Relaxed surfaces of TaCuZn2Ni12 (I4/mmm)

Miller indices refer to the conventional cell with roughly a = 7.1 Å, c = 7.1 Å. A slab's termination, or an adsorbate's site, needn't be the most stable one. Unless it was free, the lattice is the bulk crystal's, which may come from another functional.

A (111) slab (4 Cu, 48 Ni, 4 Ta and 8 Zn atoms, net moment 14.5 μB), relaxed in RPBE:
64
Lattice="10.2503 0 0 5.1252 8.892 0 0 0 21.2235" pbc="T T F"
Zn 7.681 4.461 7.349
Zn 12.819 4.461 7.349
Cu 5.125 0.028 7.439
Ni 2.573 0.019 7.534
Ni 7.678 0.019 7.534
Ta 10.25 0.017 7.53
Ni 3.823 2.22 7.501
Ni 6.427 2.22 7.501
Ni 5.125 4.498 7.502
Ni 10.25 4.467 7.546
Ni 6.415 6.689 7.544
Ni 8.981 6.695 7.53
Ni 11.519 6.695 7.53
Ni 14.086 6.689 7.544
Ni 8.978 2.25 7.561
Ni 11.522 2.25 7.561
Ni 8.956 5.189 9.541
Ni 11.545 5.189 9.541
Ni 10.25 7.456 9.542
Ni 3.857 0.749 9.56
Ni 6.393 0.749 9.56
Ni 1.269 0.763 9.568
Ni 8.982 0.763 9.568
Ni 2.546 3.01 9.573
Ta 5.125 2.984 9.559
Ni 7.704 3.01 9.573
Cu 10.25 2.998 9.596
Ni 3.83 5.207 9.571
Ni 6.42 5.207 9.571
Ni 5.125 7.436 9.573
Zn 7.702 7.427 9.595
Zn 12.799 7.427 9.595
Zn 2.576 1.51 11.628
Zn 7.674 1.51 11.628
Cu 5.125 5.939 11.628
Ni 5.125 1.481 11.682
Ni 10.25 1.501 11.65
Ni 3.83 3.748 11.682
Ni 6.42 3.748 11.682
Ni 8.955 3.73 11.653
Ni 11.545 3.73 11.653
Ni 7.671 5.928 11.651
Ni 12.829 5.928 11.651
Ta 10.25 5.953 11.665
Ni 6.394 8.174 11.655
Ni 8.982 8.188 11.664
Ni 11.518 8.188 11.664
Ni 14.107 8.174 11.655
Ni 2.573 0.026 13.69
Ni 7.678 0.026 13.69
Ta 10.25 0.028 13.694
Ni 3.856 2.242 13.693
Ni 6.394 2.242 13.693
Ni 8.961 2.248 13.679
Ni 11.54 2.248 13.679
Ni 10.25 4.439 13.721
Ni 5.125 4.47 13.677
Ni 6.397 6.687 13.662
Ni 8.948 6.717 13.723
Ni 11.553 6.717 13.723
Ni 14.103 6.687 13.662
Cu 5.125 0.017 13.784
Zn 7.694 4.477 13.875
Zn 12.806 4.477 13.875

A (111) slab with N added as an adsorbate (4 Cu, 1 N, 48 Ni, 4 Ta and 8 Zn atoms, net moment 15.6 μB), relaxed in RPBE with the first 32 atoms held:
65
Lattice="10.2503 0 0 5.1252 8.892 0 0 0 21.2235" pbc="T T F"
Zn 7.681 4.461 6.099
Zn 12.819 4.461 6.099
Cu 5.125 0.028 6.189
Ni 2.573 0.019 6.284
Ni 7.678 0.019 6.284
Ta 10.25 0.017 6.28
Ni 3.823 2.22 6.251
Ni 6.427 2.22 6.251
Ni 8.978 2.25 6.311
Ni 11.522 2.25 6.311
Ni 5.125 4.498 6.252
Ni 10.25 4.467 6.296
Ni 6.415 6.689 6.294
Ni 8.981 6.695 6.28
Ni 11.519 6.695 6.28
Ni 14.086 6.689 6.294
Ni 3.857 0.749 8.31
Ni 6.393 0.749 8.31
Ni 1.269 0.763 8.318
Ni 8.982 0.763 8.318
Ni 2.546 3.01 8.323
Ta 5.125 2.984 8.309
Ni 7.704 3.01 8.323
Cu 10.25 2.998 8.346
Ni 3.83 5.207 8.321
Ni 6.42 5.207 8.321
Ni 8.956 5.189 8.291
Ni 11.545 5.189 8.291
Ni 5.125 7.436 8.323
Zn 7.702 7.427 8.345
Zn 12.799 7.427 8.345
Ni 10.25 7.456 8.292
Zn 2.576 1.505 10.368
Ni 5.128 1.479 10.429
Zn 7.682 1.507 10.423
Ni 10.246 1.498 10.415
Ni 3.832 3.748 10.432
Ni 6.424 3.747 10.431
Ni 8.958 3.72 10.417
Ni 11.55 3.728 10.395
Cu 5.129 5.944 10.369
Ni 7.677 5.922 10.394
Ni 12.833 5.926 10.395
Ta 10.253 5.952 10.406
Ni 6.41 8.161 10.378
Ni 8.99 8.187 10.404
Ni 11.529 8.192 10.425
Ni 14.109 8.179 10.421
Ni 2.602 0.027 12.43
Ni 3.837 2.246 12.436
Ni 1.316 2.264 12.405
Ni 6.314 2.288 12.446
Ni 5.112 4.483 12.422
Ni 3.847 6.661 12.393
Ni 6.411 6.662 12.404
Ta 0.036 0.01 12.537
Cu 5.106 0.015 12.526
Ni 8.946 2.328 12.549
Ni 10.257 4.449 12.462
Ni 8.949 6.716 12.466
Ni 11.546 6.708 12.463
Ni 7.588 0.007 12.565
Zn 7.689 4.492 12.616
Zn 12.802 4.48 12.636
N 8.858 0.821 13.586

A (111) slab with N added as an adsorbate (4 Cu, 1 N, 48 Ni, 4 Ta and 8 Zn atoms, net moment 12.9 μB), relaxed in RPBE with the first 32 atoms held:
65
Lattice="10.2503 0 0 5.1252 8.892 0 0 0 21.2235" pbc="T T F"
Zn 7.681 4.461 6.099
Zn 12.819 4.461 6.099
Cu 5.125 0.028 6.189
Ni 2.573 0.019 6.284
Ni 7.678 0.019 6.284
Ta 10.25 0.017 6.28
Ni 3.823 2.22 6.251
Ni 6.427 2.22 6.251
Ni 8.978 2.25 6.311
Ni 11.522 2.25 6.311
Ni 5.125 4.498 6.252
Ni 10.25 4.467 6.296
Ni 6.415 6.689 6.294
Ni 8.981 6.695 6.28
Ni 11.519 6.695 6.28
Ni 14.086 6.689 6.294
Ni 3.857 0.749 8.31
Ni 6.393 0.749 8.31
Ni 1.269 0.763 8.318
Ni 8.982 0.763 8.318
Ni 2.546 3.01 8.323
Ta 5.125 2.984 8.309
Ni 7.704 3.01 8.323
Cu 10.25 2.998 8.346
Ni 3.83 5.207 8.321
Ni 6.42 5.207 8.321
Ni 8.956 5.189 8.291
Ni 11.545 5.189 8.291
Ni 5.125 7.436 8.323
Zn 7.702 7.427 8.345
Zn 12.799 7.427 8.345
Ni 10.25 7.456 8.292
Zn 2.588 1.518 10.39
Ni 5.125 1.494 10.432
Zn 7.662 1.518 10.39
Ni 10.25 1.5 10.39
Ni 3.84 3.741 10.426
Ni 6.411 3.741 10.426
Ni 8.959 3.726 10.397
Ni 11.541 3.726 10.397
Cu 5.125 5.925 10.4
Ni 7.668 5.934 10.394
Ni 12.832 5.934 10.394
Ta 10.25 5.954 10.425
Ni 6.393 8.174 10.397
Ni 8.978 8.19 10.408
Ni 11.523 8.19 10.408
Ni 14.107 8.174 10.397
Ni 2.565 0.035 12.438
Ni 7.686 0.035 12.438
Ta 10.25 0.029 12.436
Ni 8.961 2.239 12.428
Ni 11.539 2.239 12.428
Ni 3.86 6.696 12.415
Ni 6.39 6.696 12.415
Ni 10.25 4.44 12.476
Ni 8.948 6.721 12.474
Ni 11.553 6.721 12.474
Cu 10.25 8.867 12.513
Ni 3.84 2.246 12.579
Ni 6.41 2.246 12.579
Ni 5.125 4.466 12.558
Zn 7.74 4.508 12.576
Zn 12.76 4.508 12.576
N 5.125 2.988 13.534

A (111) slab with N added as an adsorbate (4 Cu, 1 N, 48 Ni, 4 Ta and 8 Zn atoms, net moment 13.1 μB), relaxed in RPBE with the first 32 atoms held:
65
Lattice="10.2503 0 0 5.1252 8.892 0 0 0 21.2235" pbc="T T F"
Zn 7.681 4.461 6.099
Zn 12.819 4.461 6.099
Cu 5.125 0.028 6.189
Ni 2.573 0.019 6.284
Ni 7.678 0.019 6.284
Ta 10.25 0.017 6.28
Ni 3.823 2.22 6.251
Ni 6.427 2.22 6.251
Ni 8.978 2.25 6.311
Ni 11.522 2.25 6.311
Ni 5.125 4.498 6.252
Ni 10.25 4.467 6.296
Ni 6.415 6.689 6.294
Ni 8.981 6.695 6.28
Ni 11.519 6.695 6.28
Ni 14.086 6.689 6.294
Ni 3.857 0.749 8.31
Ni 6.393 0.749 8.31
Ni 1.269 0.763 8.318
Ni 8.982 0.763 8.318
Ni 2.546 3.01 8.323
Ta 5.125 2.984 8.309
Ni 7.704 3.01 8.323
Cu 10.25 2.998 8.346
Ni 3.83 5.207 8.321
Ni 6.42 5.207 8.321
Ni 8.956 5.189 8.291
Ni 11.545 5.189 8.291
Ni 5.125 7.436 8.323
Zn 7.702 7.427 8.345
Zn 12.799 7.427 8.345
Ni 10.25 7.456 8.292
Zn 2.582 1.515 10.382
Ni 5.121 1.494 10.445
Zn 7.676 1.513 10.378
Ni 10.265 1.506 10.415
Ni 3.837 3.74 10.442
Ni 8.957 3.73 10.403
Ni 11.541 3.723 10.413
Ni 6.421 3.751 10.431
Cu 5.127 5.943 10.378
Ni 7.672 5.931 10.402
Ni 12.828 5.931 10.387
Ta 10.252 5.955 10.417
Ni 6.404 8.183 10.416
Ni 8.975 8.189 10.421
Ni 11.517 8.19 10.402
Ni 14.106 8.175 10.387
Ni 7.666 0.03 12.43
Ni 6.417 2.263 12.442
Ni 8.963 2.253 12.436
Ni 5.147 4.479 12.427
Ni 6.398 6.687 12.419
Ni 14.099 6.681 12.402
Ta 15.301 8.879 12.416
Ni 3.885 2.267 12.544
Ni 11.504 2.273 12.543
Ni 10.233 4.458 12.48
Ni 8.958 6.689 12.48
Ni 11.551 6.719 12.471
Ni 7.699 8.86 12.535
Cu 10.283 8.888 12.517
Zn 7.695 4.479 12.646
Zn 12.8 4.526 12.582
N 2.572 1.488 13.431
